Relaxed structures from a DFT study of Mo(CH3C(CH2)(CH3)N) adsorbed on Mo/N-terminated β-Mo2N(001)

They can include metastable forms and reference structures, such as a clean host or a free molecule. Learned potentials proposed many of the starting structures, and made any amorphous part.

A slab (C4H8Mo73N37), relaxed in rev-vdW-DF2 with the first 72 atoms held:
122
Lattice="12.0037 0 0 -3.0009 9.0027 0 0 0 27.5" pbc="T T F"
Mo 1.511 1.5 6
Mo 7.512 1.5 6
Mo -1.49 4.501 6
Mo 4.511 4.501 6
Mo 1.51 7.502 6
Mo 7.512 7.502 6
N 0.01 0 6.094
N 6.012 0 6.094
N 3.011 3.001 6.094
N 9.013 3.001 6.094
N 0.01 6.002 6.094
N 6.012 6.002 6.094
Mo 4.511 1.5 6.189
Mo 10.513 1.5 6.189
Mo 1.511 4.501 6.189
Mo 7.512 4.501 6.189
Mo -1.49 7.502 6.189
Mo 4.511 7.502 6.189
Mo 3.011 0 7.997
Mo 9.013 0 7.997
Mo 0.01 3.001 7.997
Mo 6.012 3.001 7.997
Mo 3.011 6.002 7.997
Mo 9.013 6.002 7.997
N 1.511 1.5 8.091
N 7.512 1.5 8.091
N -1.49 4.501 8.091
N 4.511 4.501 8.091
N 1.51 7.502 8.091
N 7.512 7.502 8.091
Mo 0.01 0 8.185
Mo 6.012 0 8.185
Mo 3.011 3.001 8.185
Mo 9.013 3.001 8.185
Mo 0.01 6.002 8.185
Mo 6.012 6.002 8.185
Mo 4.511 1.5 9.993
Mo 10.513 1.5 9.993
Mo 1.511 4.501 9.993
Mo 7.512 4.501 9.993
Mo -1.49 7.502 9.993
Mo 4.511 7.502 9.993
N 3.011 0 10.088
N 9.013 0 10.088
N 0.01 3.001 10.088
N 6.012 3.001 10.088
N 3.011 6.002 10.088
N 9.013 6.002 10.088
Mo 1.511 1.5 10.182
Mo 7.512 1.5 10.182
Mo -1.49 4.501 10.182
Mo 4.511 4.501 10.182
Mo 1.51 7.502 10.182
Mo 7.512 7.502 10.182
Mo 0.01 0 11.99
Mo 6.012 0 11.99
Mo 3.011 3.001 11.99
Mo 9.013 3.001 11.99
Mo 0.01 6.002 11.99
Mo 6.012 6.002 11.99
N 4.511 1.5 12.084
N 10.513 1.5 12.084
N 1.511 4.501 12.084
N 7.512 4.501 12.084
N -1.49 7.502 12.084
N 4.511 7.502 12.084
Mo 3.011 0 12.178
Mo 9.013 0 12.178
Mo 0.01 3.001 12.178
Mo 6.012 3.001 12.178
Mo 3.011 6.002 12.178
Mo 9.013 6.002 12.178
N -2.976 8.982 14.046
N 5.998 0.016 14.056
Mo 7.53 1.512 14.147
N 3.008 3.005 14.059
N 9.024 2.992 14.05
Mo -1.478 4.466 14.113
Mo 4.511 4.527 14.148
N 0.012 5.998 14.05
N 6.001 6.01 14.055
Mo 7.479 7.509 14.122
Mo 1.525 1.488 14.157
Mo 10.521 1.48 14.247
Mo -1.438 7.543 14.247
Mo 1.501 7.507 14.163
Mo 4.491 1.49 14.261
Mo 1.512 4.502 14.261
Mo 7.494 4.482 14.256
Mo 4.507 7.526 14.252
Mo 0 0.034 16.036
Mo 9.006 0.004 15.99
Mo 0.019 2.995 15.977
Mo 0.036 6.005 16.043
Mo 3.007 6.001 15.99
Mo 0.011 9 15.985
Mo 2.983 2.994 16.057
Mo 6.002 3.007 16.058
Mo 8.935 3.031 16.107
Mo 6.051 5.935 16.108
Mo 9.024 6.002 16.092
Mo 3.013 8.971 16.051
N -1.431 4.456 16.233
N 7.482 7.553 16.244
N 1.52 1.48 16.343
N 7.492 1.452 16.292
N 4.446 4.505 16.286
N 1.503 7.508 16.347
Mo 7.502 4.466 17.819
N 8.816 5.789 18.036
H -1.404 4.436 19.539
C 8.93 5.831 19.516
H -0.924 6.156 19.457
H 9.288 7.975 19.543
H 7.565 7.516 19.673
C 7.878 4.773 19.932
C -1.643 5.447 19.901
C 8.586 7.247 19.982
H 8.306 3.908 20.46
H 7.032 5.192 20.497
H -1.529 5.468 20.995
H 8.652 7.309 21.079

A slab (C4H8Mo73N37), relaxed in rev-vdW-DF2 with the first 72 atoms held:
122
Lattice="12.0037 0 0 -3.0009 9.0027 0 0 0 27.5" pbc="T T F"
Mo 1.511 1.5 6
Mo 7.512 1.5 6
Mo -1.49 4.501 6
Mo 4.511 4.501 6
Mo 1.51 7.502 6
Mo 7.512 7.502 6
N 0.01 0 6.094
N 6.012 0 6.094
N 3.011 3.001 6.094
N 9.013 3.001 6.094
N 0.01 6.002 6.094
N 6.012 6.002 6.094
Mo 4.511 1.5 6.189
Mo 10.513 1.5 6.189
Mo 1.511 4.501 6.189
Mo 7.512 4.501 6.189
Mo -1.49 7.502 6.189
Mo 4.511 7.502 6.189
Mo 3.011 0 7.997
Mo 9.013 0 7.997
Mo 0.01 3.001 7.997
Mo 6.012 3.001 7.997
Mo 3.011 6.002 7.997
Mo 9.013 6.002 7.997
N 1.511 1.5 8.091
N 7.512 1.5 8.091
N -1.49 4.501 8.091
N 4.511 4.501 8.091
N 1.51 7.502 8.091
N 7.512 7.502 8.091
Mo 0.01 0 8.185
Mo 6.012 0 8.185
Mo 3.011 3.001 8.185
Mo 9.013 3.001 8.185
Mo 0.01 6.002 8.185
Mo 6.012 6.002 8.185
Mo 4.511 1.5 9.993
Mo 10.513 1.5 9.993
Mo 1.511 4.501 9.993
Mo 7.512 4.501 9.993
Mo -1.49 7.502 9.993
Mo 4.511 7.502 9.993
N 3.011 0 10.088
N 9.013 0 10.088
N 0.01 3.001 10.088
N 6.012 3.001 10.088
N 3.011 6.002 10.088
N 9.013 6.002 10.088
Mo 1.511 1.5 10.182
Mo 7.512 1.5 10.182
Mo -1.49 4.501 10.182
Mo 4.511 4.501 10.182
Mo 1.51 7.502 10.182
Mo 7.512 7.502 10.182
Mo 0.01 0 11.99
Mo 6.012 0 11.99
Mo 3.011 3.001 11.99
Mo 9.013 3.001 11.99
Mo 0.01 6.002 11.99
Mo 6.012 6.002 11.99
N 4.511 1.5 12.084
N 10.513 1.5 12.084
N 1.511 4.501 12.084
N 7.512 4.501 12.084
N -1.49 7.502 12.084
N 4.511 7.502 12.084
Mo 3.011 0 12.178
Mo 9.013 0 12.178
Mo 0.01 3.001 12.178
Mo 6.012 3.001 12.178
Mo 3.011 6.002 12.178
Mo 9.013 6.002 12.178
Mo -1.451 4.483 13.87
N 3.011 2.993 14.041
N 6.021 0.027 14.067
Mo 1.57 1.436 14.09
N 9.03 2.999 14.083
Mo 4.497 4.513 14.131
N 0.008 6 14.072
N 5.998 6.018 14.054
Mo 1.507 7.522 14.129
N -2.986 8.985 14.055
Mo 7.541 1.519 14.21
Mo 7.483 4.488 14.238
Mo 7.451 7.515 14.204
Mo 10.475 1.446 14.26
Mo 4.474 1.481 14.271
Mo 1.523 4.538 14.254
Mo -1.43 7.54 14.256
Mo 4.522 7.517 14.272
N 10.482 4.519 15.874
Mo 9.014 0.014 16.04
Mo 2.896 2.999 16.04
Mo 6.027 3.093 16.015
Mo 8.959 5.93 15.976
Mo 2.972 6.014 15.982
Mo -0.004 8.996 15.996
Mo 8.987 8.97 16.043
Mo 6.009 0 16.054
Mo 0.013 2.951 16.069
Mo 8.936 3.008 16.123
Mo 6.081 5.897 16.136
Mo 0.087 6.025 16.13
N 4.392 4.505 16.217
N 1.494 1.43 16.305
N 1.512 7.547 16.347
N 7.459 1.474 16.39
N 7.461 7.522 16.373
N 8.874 4.548 17.633
Mo -1.056 4.34 17.805
H 6.089 3.565 18.006
C 6.463 4.66 17.996
C 7.837 4.656 18.682
H 5.685 5.093 18.656
H 7.9 6.837 18.811
H 7.879 2.513 19.093
C 8.038 5.964 19.465
C 7.982 3.462 19.643
H 9.056 6.008 19.886
H 8.972 3.468 20.133
H 7.32 6.031 20.297
H 7.214 3.498 20.431

A slab (C4H8Mo73N37), relaxed in rev-vdW-DF2 with the first 72 atoms held:
122
Lattice="12.0037 0 0 -3.0009 9.0027 0 0 0 27.5" pbc="T T F"
Mo 1.511 1.5 6
Mo 7.512 1.5 6
Mo -1.49 4.501 6
Mo 4.511 4.501 6
Mo 1.51 7.502 6
Mo 7.512 7.502 6
N 0.01 0 6.094
N 6.012 0 6.094
N 3.011 3.001 6.094
N 9.013 3.001 6.094
N 0.01 6.002 6.094
N 6.012 6.002 6.094
Mo 4.511 1.5 6.189
Mo 10.513 1.5 6.189
Mo 1.511 4.501 6.189
Mo 7.512 4.501 6.189
Mo -1.49 7.502 6.189
Mo 4.511 7.502 6.189
Mo 3.011 0 7.997
Mo 9.013 0 7.997
Mo 0.01 3.001 7.997
Mo 6.012 3.001 7.997
Mo 3.011 6.002 7.997
Mo 9.013 6.002 7.997
N 1.511 1.5 8.091
N 7.512 1.5 8.091
N -1.49 4.501 8.091
N 4.511 4.501 8.091
N 1.51 7.502 8.091
N 7.512 7.502 8.091
Mo 0.01 0 8.185
Mo 6.012 0 8.185
Mo 3.011 3.001 8.185
Mo 9.013 3.001 8.185
Mo 0.01 6.002 8.185
Mo 6.012 6.002 8.185
Mo 4.511 1.5 9.993
Mo 10.513 1.5 9.993
Mo 1.511 4.501 9.993
Mo 7.512 4.501 9.993
Mo -1.49 7.502 9.993
Mo 4.511 7.502 9.993
N 3.011 0 10.088
N 9.013 0 10.088
N 0.01 3.001 10.088
N 6.012 3.001 10.088
N 3.011 6.002 10.088
N 9.013 6.002 10.088
Mo 1.511 1.5 10.182
Mo 7.512 1.5 10.182
Mo -1.49 4.501 10.182
Mo 4.511 4.501 10.182
Mo 1.51 7.502 10.182
Mo 7.512 7.502 10.182
Mo 0.01 0 11.99
Mo 6.012 0 11.99
Mo 3.011 3.001 11.99
Mo 9.013 3.001 11.99
Mo 0.01 6.002 11.99
Mo 6.012 6.002 11.99
N 4.511 1.5 12.084
N 10.513 1.5 12.084
N 1.511 4.501 12.084
N 7.512 4.501 12.084
N -1.49 7.502 12.084
N 4.511 7.502 12.084
Mo 3.011 0 12.178
Mo 9.013 0 12.178
Mo 0.01 3.001 12.178
Mo 6.012 3.001 12.178
Mo 3.011 6.002 12.178
Mo 9.013 6.002 12.178
N 11.997 0.007 14.047
N 8.991 3.016 14.044
N 5.996 5.999 14.013
Mo 1.484 1.49 14.146
N 3.019 2.977 14.058
Mo -1.45 4.478 14.108
N 0.024 5.99 14.054
Mo 1.517 7.474 14.149
Mo 7.487 7.519 14.053
N 3.015 8.991 14.061
Mo 7.489 1.512 14.162
Mo 10.506 1.527 14.245
Mo 4.533 4.518 14.185
Mo -1.464 7.525 14.231
Mo 4.518 1.49 14.267
Mo 1.523 4.479 14.252
Mo 7.443 4.471 14.257
Mo 4.526 7.474 14.282
Mo 9.022 0.021 15.948
Mo 0.007 2.994 15.99
Mo 3.019 3.029 16.047
Mo 5.99 2.974 15.977
Mo 9.005 2.989 16.038
Mo 2.999 5.985 16.001
Mo 9.008 6.031 16.005
Mo -0.069 6.073 16.106
N 7.468 7.562 16.133
Mo -2.872 8.97 16.102
Mo 0.014 8.989 16.083
Mo 3.037 8.995 16.055
N -1.476 4.441 16.235
Mo 6.058 5.946 16.168
N 7.497 1.511 16.34
N 1.544 1.565 16.293
N 1.567 7.485 16.297
N 4.522 4.489 16.356
Mo -1.571 7.45 17.758
N 9.007 6.241 18.028
H 7.963 3.694 18.149
C 6.523 5.99 18.352
H 6.234 7.024 18.621
H 5.82 5.324 18.886
C 7.947 5.728 18.92
C 8.192 4.221 19.102
H 9.234 4.017 19.388
H 7.518 3.804 19.867
H 8.005 7.511 20.163
C 8.117 6.423 20.285
H 9.113 6.211 20.71
H 7.355 6.077 20.998

A slab (C4H8Mo73N37), relaxed in rev-vdW-DF2 with the first 72 atoms held:
122
Lattice="12.0037 0 0 -3.0009 9.0027 0 0 0 27.5" pbc="T T F"
Mo 1.511 1.5 6
Mo 7.512 1.5 6
Mo -1.49 4.501 6
Mo 4.511 4.501 6
Mo 1.51 7.502 6
Mo 7.512 7.502 6
N 0.01 0 6.094
N 6.012 0 6.094
N 3.011 3.001 6.094
N 9.013 3.001 6.094
N 0.01 6.002 6.094
N 6.012 6.002 6.094
Mo 4.511 1.5 6.189
Mo 10.513 1.5 6.189
Mo 1.511 4.501 6.189
Mo 7.512 4.501 6.189
Mo -1.49 7.502 6.189
Mo 4.511 7.502 6.189
Mo 3.011 0 7.997
Mo 9.013 0 7.997
Mo 0.01 3.001 7.997
Mo 6.012 3.001 7.997
Mo 3.011 6.002 7.997
Mo 9.013 6.002 7.997
N 1.511 1.5 8.091
N 7.512 1.5 8.091
N -1.49 4.501 8.091
N 4.511 4.501 8.091
N 1.51 7.502 8.091
N 7.512 7.502 8.091
Mo 0.01 0 8.185
Mo 6.012 0 8.185
Mo 3.011 3.001 8.185
Mo 9.013 3.001 8.185
Mo 0.01 6.002 8.185
Mo 6.012 6.002 8.185
Mo 4.511 1.5 9.993
Mo 10.513 1.5 9.993
Mo 1.511 4.501 9.993
Mo 7.512 4.501 9.993
Mo -1.49 7.502 9.993
Mo 4.511 7.502 9.993
N 3.011 0 10.088
N 9.013 0 10.088
N 0.01 3.001 10.088
N 6.012 3.001 10.088
N 3.011 6.002 10.088
N 9.013 6.002 10.088
Mo 1.511 1.5 10.182
Mo 7.512 1.5 10.182
Mo -1.49 4.501 10.182
Mo 4.511 4.501 10.182
Mo 1.51 7.502 10.182
Mo 7.512 7.502 10.182
Mo 0.01 0 11.99
Mo 6.012 0 11.99
Mo 3.011 3.001 11.99
Mo 9.013 3.001 11.99
Mo 0.01 6.002 11.99
Mo 6.012 6.002 11.99
N 4.511 1.5 12.084
N 10.513 1.5 12.084
N 1.511 4.501 12.084
N 7.512 4.501 12.084
N -1.49 7.502 12.084
N 4.511 7.502 12.084
Mo 3.011 0 12.178
Mo 9.013 0 12.178
Mo 0.01 3.001 12.178
Mo 6.012 3.001 12.178
Mo 3.011 6.002 12.178
Mo 9.013 6.002 12.178
N 9.013 2.995 14.021
Mo -1.491 4.492 14.048
N 0.01 6 14.043
N -2.978 8.99 14.048
N 5.991 0.007 14.052
Mo 7.516 1.515 14.099
N 3.012 3.009 14.058
N 6.007 6.006 14.064
Mo 7.499 7.495 14.146
Mo 1.534 1.49 14.15
Mo 4.466 1.469 14.247
Mo 4.517 4.517 14.165
Mo 7.503 4.497 14.239
Mo 1.494 7.511 14.165
Mo -1.438 7.557 14.243
Mo 10.537 1.492 14.255
Mo 1.512 4.512 14.264
Mo 4.507 7.522 14.258
Mo 0.02 0.011 16.036
Mo 3.006 0.016 16.002
Mo 3.006 6.014 15.992
Mo 0.029 6.066 16.04
Mo 3.006 8.983 16.047
Mo 6.006 9 15.971
Mo -0.06 2.982 16.053
Mo 3.007 3.011 16.05
Mo 8.934 3.022 16.124
Mo 6.072 3.087 16.104
N -1.454 4.552 16.133
Mo 8.936 5.931 16.09
Mo 6.02 6.037 16.102
N 7.494 1.448 16.231
N 1.532 1.49 16.323
N 4.459 4.53 16.313
N 7.515 7.566 16.292
N 1.511 7.528 16.36
Mo 7.664 4.393 17.794
N 9.114 3.238 18.17
H 10.177 0.741 18.297
C -0.372 3.073 18.26
H -0.072 4.12 18.468
H 0.391 2.432 18.738
C 10.273 2.81 18.97
C 10.097 1.308 19.246
H 9.115 1.099 19.694
H 10.887 0.947 19.924
H 10.292 4.658 20.118
C 10.227 3.575 20.307
H 9.287 3.364 20.842
H -0.934 3.286 20.952

A slab (C4H8Mo73N37), relaxed in rev-vdW-DF2 with the first 72 atoms held:
122
Lattice="12.0037 0 0 -3.0009 9.0027 0 0 0 27.5" pbc="T T F"
Mo 1.511 1.5 6
Mo 7.512 1.5 6
Mo -1.49 4.501 6
Mo 4.511 4.501 6
Mo 1.51 7.502 6
Mo 7.512 7.502 6
N 0.01 0 6.094
N 6.012 0 6.094
N 3.011 3.001 6.094
N 9.013 3.001 6.094
N 0.01 6.002 6.094
N 6.012 6.002 6.094
Mo 4.511 1.5 6.189
Mo 10.513 1.5 6.189
Mo 1.511 4.501 6.189
Mo 7.512 4.501 6.189
Mo -1.49 7.502 6.189
Mo 4.511 7.502 6.189
Mo 3.011 0 7.997
Mo 9.013 0 7.997
Mo 0.01 3.001 7.997
Mo 6.012 3.001 7.997
Mo 3.011 6.002 7.997
Mo 9.013 6.002 7.997
N 1.511 1.5 8.091
N 7.512 1.5 8.091
N -1.49 4.501 8.091
N 4.511 4.501 8.091
N 1.51 7.502 8.091
N 7.512 7.502 8.091
Mo 0.01 0 8.185
Mo 6.012 0 8.185
Mo 3.011 3.001 8.185
Mo 9.013 3.001 8.185
Mo 0.01 6.002 8.185
Mo 6.012 6.002 8.185
Mo 4.511 1.5 9.993
Mo 10.513 1.5 9.993
Mo 1.511 4.501 9.993
Mo 7.512 4.501 9.993
Mo -1.49 7.502 9.993
Mo 4.511 7.502 9.993
N 3.011 0 10.088
N 9.013 0 10.088
N 0.01 3.001 10.088
N 6.012 3.001 10.088
N 3.011 6.002 10.088
N 9.013 6.002 10.088
Mo 1.511 1.5 10.182
Mo 7.512 1.5 10.182
Mo -1.49 4.501 10.182
Mo 4.511 4.501 10.182
Mo 1.51 7.502 10.182
Mo 7.512 7.502 10.182
Mo 0.01 0 11.99
Mo 6.012 0 11.99
Mo 3.011 3.001 11.99
Mo 9.013 3.001 11.99
Mo 0.01 6.002 11.99
Mo 6.012 6.002 11.99
N 4.511 1.5 12.084
N 10.513 1.5 12.084
N 1.511 4.501 12.084
N 7.512 4.501 12.084
N -1.49 7.502 12.084
N 4.511 7.502 12.084
Mo 3.011 0 12.178
Mo 9.013 0 12.178
Mo 0.01 3.001 12.178
Mo 6.012 3.001 12.178
Mo 3.011 6.002 12.178
Mo 9.013 6.002 12.178
N 5.99 0.015 14.047
N 2.996 3.001 14.015
N 5.997 6.005 14.05
Mo 7.551 1.479 14.117
N 9.025 2.988 14.05
Mo -1.489 4.476 14.15
Mo 4.488 4.51 14.077
N 0.01 5.994 14.06
Mo 7.486 7.497 14.136
N -2.981 8.979 14.053
Mo 1.532 1.517 14.176
Mo 10.528 1.478 14.248
Mo 7.534 4.513 14.237
Mo 1.481 7.516 14.162
Mo 4.512 7.526 14.242
Mo 4.451 1.47 14.26
Mo 1.523 4.482 14.271
Mo -1.473 7.503 14.269
Mo 0.012 0.031 16.043
Mo -0.007 2.993 15.993
Mo 5.994 3.028 16.049
Mo 3.018 6.016 15.956
Mo 0.001 8.983 15.981
Mo 3.027 8.967 16.035
Mo 6.01 8.99 15.99
Mo 8.934 3.049 16.108
Mo 0.045 5.992 16.056
Mo 6.139 5.97 16.097
Mo 9.02 5.999 16.071
Mo 3.04 2.952 16.153
N 4.466 4.561 16.165
N 7.524 1.43 16.253
N 1.511 1.494 16.332
N -1.439 4.485 16.298
N 1.498 7.516 16.347
N 7.547 7.564 16.283
Mo 7.489 4.432 17.739
N 5.991 3.316 18.069
H 3.686 1.434 18.331
C 3.586 2.54 18.273
H 4.117 5.218 18.73
H 2.689 2.78 18.876
C 4.822 3.162 18.969
C 4.466 4.549 19.532
H 5.614 1.277 19.721
H 5.343 5.017 20.01
C 5.285 2.249 20.121
H 3.668 4.46 20.285
H 6.128 2.7 20.668
H 4.456 2.075 20.824
